Relaxed crystal structures

CaCo3(P2O7)2 (P21/c), relaxed in r2SCAN+U:
{"group": "P2_1/c", "cell": {"a": 7.376, "b": 7.648, "c": 9.468, "beta": 111.84}, "sites": [["Ca", "2a", 0, 0, 0], ["Co", "2b", 0.5, 0, 0], ["Co", "4e", 0.3128, 0.1275, 0.4743], ["P", "4e", 0.0969, 0.0655, 0.7041], ["P", "4e", 0.3796, 0.7045, 0.1917], ["O", "4e", 0.1074, 0.5238, 0.804], ["O", "4e", 0.1194, 0.1925, 0.5893], ["O", "4e", 0.1743, 0.6219, 0.176], ["O", "4e", 0.2236, 0.1181, 0.8692], ["O", "4e", 0.329, 0.6226, 0.6079], ["O", "4e", 0.471, 0.5789, 0.1128], ["O", "4e", 0.4911, 0.7131, 0.3629]]}

CaCo2O4 (Fd-3m), relaxed in r2SCAN+U:
{"group": "Fd-3m", "origin": 2, "cell": {"a": 8.426}, "sites": [["Ca", "8a", 0.125, 0.125, 0.125], ["Co", "16d", 0.5, 0.5, 0.5], ["O", "32e", 0.2713, 0.2713, 0.2713]]}

Co2O(PO4) (Imma), relaxed in r2SCAN+U:
{"group": "Imma", "cell": {"a": 5.383, "b": 5.327, "c": 12.257}, "sites": [["Co", "4a", 0, 0, 0], ["Co", "4d", 0.25, 0.25, 0.75], ["P", "4e", 0, 0.25, 0.3705], ["O", "4e", 0, 0.25, 0.8858], ["O", "8i", 0.2583, 0.25, 0.0616], ["O", "8h", 0, 0.9904, 0.6973]]}

Co4O3(PO4)2 (P-1), relaxed in r2SCAN+U:
{"group": "P-1", "cell": {"a": 6.136, "b": 6.348, "c": 4.902, "alpha": 106.15, "beta": 97.13, "gamma": 109.79}, "sites": [["Co", "2i", 0.7646, 0.0513, 0.1187], ["Co", "2i", 0.629, 0.2485, 0.6631], ["P", "2i", 0.1901, 0.3955, 0.6649], ["O", "1a", 0, 0, 0], ["O", "2i", 0.4774, 0.0441, 0.2684], ["O", "2i", 0.9229, 0.2181, 0.565], ["O", "2i", 0.3398, 0.2668, 0.7693], ["O", "2i", 0.2666, 0.4601, 0.407], ["O", "2i", 0.2152, 0.6193, 0.9193]]}

CaCo2O4 (P2/m), no spin, relaxed in r2SCAN+U:
{"group": "P2/m", "cell": {"a": 4.821, "b": 2.927, "c": 5.513, "beta": 107.26}, "sites": [["Co", "1a", 0, 0, 0], ["Co", "1e", 0.5, 0.5, 0], ["Ca", "1f", 0, 0.5, 0.5], ["O", "2m", 0.7287, 0, 0.1922], ["O", "2n", 0.2259, 0.5, 0.1862]]}

Co2O(PO4) (P-1), relaxed in r2SCAN+U:
{"group": "P-1", "cell": {"a": 7.304, "b": 8.255, "c": 5.837, "alpha": 88.79, "beta": 101.27, "gamma": 106.63}, "sites": [["Co", "2i", 0.3328, 0.7035, 0.4644], ["Co", "2i", 0.304, 0.7042, 0.9531], ["Co", "2i", 0.0942, 0.3766, 0.6456], ["Co", "2i", 0.1075, 0.9233, 0.1705], ["P", "2i", 0.2994, 0.0629, 0.7045], ["P", "2i", 0.283, 0.3311, 0.1922], ["O", "2i", 0.1128, 0.1678, 0.1405], ["O", "2i", 0.1292, 0.685, 0.2049], ["O", "2i", 0.2744, 0.4414, 0.9757], ["O", "2i", 0.2921, 0.9548, 0.9211], ["O", "2i", 0.1275, 0.1423, 0.6637], ["O", "2i", 0.1353, 0.6268, 0.6334], ["O", "2i", 0.2747, 0.4293, 0.4098], ["O", "2i", 0.2954, 0.9586, 0.4904], ["O", "2i", 0.4787, 0.2847, 0.2445], ["O", "2i", 0.4897, 0.2152, 0.7441]]}
